Relaxed surfaces of Ge2SiAs3 (C2/m)

Miller indices refer to the conventional cell with roughly a = 18.4 Å, b = 3.8 Å, c = 10.6 Å, beta = 112.9°. A slab's termination, or an adsorbate's site, needn't be the most stable one. Unless it was free, the lattice is the bulk crystal's, which may come from another functional.

A (20-1) slab (12 As, 8 Ge and 4 Si atoms), relaxed in r2SCAN+D4:
24
Lattice="3.7378 0 0 1.8689 10.9196 0 0 0 25.7201" pbc="T T F"
As 3.738 5.048 6.962
As 1.869 1.613 7.554
As 1.869 8.373 7.651
Ge 1.869 3.991 8.128
Si 3.738 7.015 8.286
Ge 3.738 1.173 9.076
Ge 1.869 9.732 9.728
Si 1.869 3.901 10.514
Ge 3.738 6.91 10.672
As 3.738 2.546 11.145
As 3.738 9.284 11.248
As 1.869 5.861 11.842
As 1.869 0.846 13.878
As 1.869 8.343 14.472
As 3.738 4.161 14.575
Ge 1.869 10.717 15.048
Si 1.869 2.806 15.206
Ge 3.738 7.894 15.992
Ge 3.738 5.534 16.644
Si 1.869 10.612 17.434
Ge 1.869 2.716 17.592
As 3.738 9.254 18.069
As 1.869 5.094 18.166
As 3.738 1.659 18.758
